Relaxed crystal structures

La5As4Br (I4/m), relaxed in r2SCAN+rVV10:
{"group": "I4/m", "cell": {"a": 9.743, "c": 6.153}, "sites": [["La", "2a", 0, 0, 0], ["La", "8h", 0.1875, 0.3952, 0], ["As", "8h", 0.1024, 0.7034, 0], ["Br", "2b", 0, 0, 0.5]]}

Y5Sb4S (I4/m), relaxed in r2SCAN+rVV10:
{"group": "I4/m", "cell": {"a": 9.569, "c": 6.084}, "sites": [["Y", "2a", 0, 0, 0], ["Y", "8h", 0.2115, 0.4015, 0], ["Sb", "8h", 0.0954, 0.6989, 0], ["S", "2b", 0, 0, 0.5]]}

YTe (Fm-3m), relaxed in r2SCAN+rVV10:
{"group": "Fm-3m", "cell": {"a": 6.138}, "sites": [["Y", "4a", 0, 0, 0], ["Te", "4b", 0.5, 0.5, 0.5]]}

Y4BiTe3 (Pm-3m), relaxed in r2SCAN+rVV10:
{"group": "Pm-3m", "cell": {"a": 6.176}, "sites": [["Y", "1b", 0.5, 0.5, 0.5], ["Y", "3d", 0.5, 0, 0], ["Bi", "1a", 0, 0, 0], ["Te", "3c", 0, 0.5, 0.5]]}
